Relaxed point defects in MgCu3ScSe4 (P-43m)

Each is one defect in a periodic cell, named by the atoms that it adds and removes. Nearby atoms may have rearranged, and its site needn't be the most stable one. Unless it was free, the lattice is the bulk crystal's, which may come from another functional.

One Se vacancy (Cu24Mg8Sc8Se31), relaxed in r2SCAN:
71
Lattice="11.6329 0 0 0 11.6329 0 11.6329 11.6329 11.6329" pbc="T T T"
Mg 0.029 5.836 0.022
Mg 11.797 11.993 0.383
Se 7.25 1.493 1.448
Se 10.287 4.207 1.44
Se 4.458 10.074 1.36
Se 10.142 10.199 1.412
Se 7.352 7.21 1.454
Se 1.476 7.342 1.471
Se 4.332 4.394 1.559
Cu 11.655 14.058 2.538
Sc 2.778 14.308 2.725
Cu 5.826 8.655 2.841
Sc 8.705 2.908 2.896
Cu 8.829 5.798 2.911
Cu 14.452 5.818 2.932
Sc 8.741 8.725 2.895
Cu 11.613 8.758 2.862
Sc 2.906 8.882 2.875
Cu 8.658 11.613 2.866
Cu 12.784 12.015 2.886
Cu 5.785 14.579 2.948
Se 13.074 4.229 4.207
Se 7.313 4.385 4.338
Se 10.2 7.278 4.343
Se 15.908 7.328 4.313
Se 7.247 10.127 4.336
Se 10.097 13.044 4.328
Se 4.347 13.166 4.302
Se 12.965 10.161 4.395
Mg 5.8 5.88 5.742
Cu 14.58 14.6 5.681
Mg 11.722 5.766 5.756
Cu 8.712 8.71 5.802
Mg 5.791 11.68 5.766
Cu 8.714 14.562 5.824
Cu 14.575 8.728 5.86
Mg 11.543 11.655 5.875
Se 13.094 13.117 7.227
Se 15.995 16.018 7.212
Se 7.272 7.275 7.269
Se 13.073 7.341 7.283
Se 10.143 10.149 7.306
Se 15.956 10.224 7.296
Se 7.291 13.105 7.289
Se 10.191 15.985 7.268
Sc 14.535 14.568 8.619
Cu 14.575 17.498 8.642
Cu 17.423 8.751 8.685
Cu 20.372 11.631 8.743
Sc 8.765 14.527 8.74
Cu 11.642 14.512 8.713
Cu 17.464 14.602 8.689
Cu 8.739 17.434 8.708
Sc 20.342 20.332 8.731
Sc 14.491 8.804 8.771
Cu 14.459 11.669 8.756
Cu 11.629 20.43 8.806
Se 18.915 10.17 10.15
Se 15.979 13.172 10.146
Se 13.131 16.04 10.111
Se 15.978 18.923 10.118
Se 10.229 13.067 10.188
Se 18.935 15.984 10.166
Se 10.177 18.906 10.173
Se 13.062 10.272 10.273
Cu 14.942 15.007 11.341
Mg 17.45 11.646 11.595
Cu 20.39 14.497 11.619
Mg 17.432 17.459 11.62
Cu 14.567 20.367 11.616
Cu 20.358 20.353 11.624
